Relaxed surfaces of TaTi4N5 (I4/m)

Miller indices refer to the conventional cell with roughly a = 6.8 Å, c = 4.3 Å. A slab's termination, or an adsorbate's site, needn't be the most stable one. Unless it was free, the lattice is the bulk crystal's, which may come from another functional.

A (310) slab (25 N, 5 Ta and 20 Ti atoms), relaxed in r2SCAN:
50
Lattice="4.2684 0 0 2.1342 10.678 0 0 0 23.5079" pbc="T T F"
N 2.134 2.138 7.377
N 4.268 4.282 7.401
N 2.134 6.414 7.448
N 4.268 8.529 7.397
N 2.134 10.669 7.401
Ta 4.268 2.137 7.61
Ti 2.134 4.323 7.625
Ti 4.268 6.401 7.617
Ti 2.134 8.535 7.603
Ti 4.268 10.635 7.613
N 2.134 0.018 9.621
Ti 4.268 0.005 9.614
Ti 2.134 2.121 9.612
N 4.268 2.149 9.628
N 2.134 4.264 9.615
Ti 4.268 4.302 9.596
Ti 2.134 6.393 9.615
N 2.134 8.538 9.641
Ta 4.268 8.537 9.608
N 4.268 6.391 9.651
Ti 2.134 0.016 11.711
N 2.134 2.118 11.746
Ti 4.268 2.11 11.71
N 2.134 10.665 11.734
Ta 2.134 4.271 11.754
N 4.268 4.271 11.754
N 2.134 6.424 11.762
Ti 4.268 6.432 11.798
Ti 2.134 8.526 11.797
N 4.268 8.555 11.773
N 2.134 0.004 13.867
Ta 4.268 0.005 13.899
Ti 2.134 2.149 13.893
N 4.268 2.151 13.857
Ti 4.268 4.241 13.912
N 2.134 4.279 13.893
Ti 2.134 6.421 13.896
N 4.268 6.394 13.88
N 2.134 8.525 13.887
Ti 4.268 8.537 13.894
Ti 2.134 0.007 15.905
Ti 4.268 2.141 15.891
Ti 2.134 4.22 15.883
Ta 4.268 6.406 15.898
Ti 2.134 8.585 15.895
N 4.268 0.013 16.111
N 2.134 2.129 16.06
N 4.268 4.26 16.106
N 2.134 6.404 16.131
N 4.268 8.552 16.107

A (001) slab (25 N, 5 Ta and 20 Ti atoms), relaxed in r2SCAN:
50
Lattice="6.7534 0 0 0 6.7534 0 0 0 23.4367" pbc="T T F"
N 3.377 3.377 7.331
N 4.734 0.677 7.375
N 0.677 2.019 7.375
N 6.076 4.734 7.375
N 2.019 6.076 7.375
Ta 0 0 7.586
Ti 2.751 1.361 7.575
Ti 5.392 2.751 7.575
Ti 1.361 4.002 7.575
Ti 4.002 5.392 7.575
N 0 0 9.593
Ti 4.691 0.678 9.574
N 2.68 1.333 9.6
Ti 0.678 2.063 9.574
N 5.42 2.68 9.6
Ta 3.377 3.377 9.554
N 1.333 4.073 9.6
Ti 6.075 4.691 9.574
N 4.073 5.42 9.6
Ti 2.063 6.075 9.574
Ta 0 0 11.718
N 4.718 0.693 11.718
Ti 2.722 1.327 11.718
N 0.693 2.035 11.718
Ti 5.427 2.722 11.718
N 3.377 3.377 11.718
Ti 1.327 4.032 11.718
N 6.06 4.718 11.718
Ti 4.032 5.427 11.718
N 2.035 6.06 11.718
N 0 0 13.844
N 2.68 1.333 13.837
N 5.42 2.68 13.837
N 1.333 4.073 13.837
N 4.073 5.42 13.837
Ti 4.691 0.678 13.863
Ti 0.678 2.063 13.863
Ta 3.377 3.377 13.883
Ti 6.075 4.691 13.863
Ti 2.063 6.075 13.863
Ta 0 0 15.85
Ti 2.751 1.361 15.862
Ti 5.392 2.751 15.862
Ti 1.361 4.002 15.862
Ti 4.002 5.392 15.862
N 4.734 0.677 16.062
N 0.677 2.019 16.062
N 3.377 3.377 16.106
N 6.076 4.734 16.062
N 2.019 6.076 16.062
